Relaxed crystal structures

Pb3TiO5 (P21), relaxed in HSEsol:
{"group": "P2_1", "cell": {"a": 5.417, "b": 10.438, "c": 5.593, "beta": 93.84}, "sites": [["Pb", "2a", 0.0235, 0, 0.0094], ["Pb", "2a", 0.0082, 0.27, 0.5016], ["Pb", "2a", 0.4708, 0.5161, 0.5495], ["Ti", "2a", 0.4701, 0.2797, 0.0475], ["O", "2a", 0.1479, 0.953, 0.3915], ["O", "2a", 0.2035, 0.8166, 0.8971], ["O", "2a", 0.3245, 0.3603, 0.7871], ["O", "2a", 0.3169, 0.347, 0.2964], ["O", "2a", 0.4104, 0.112, 0.0403]]}
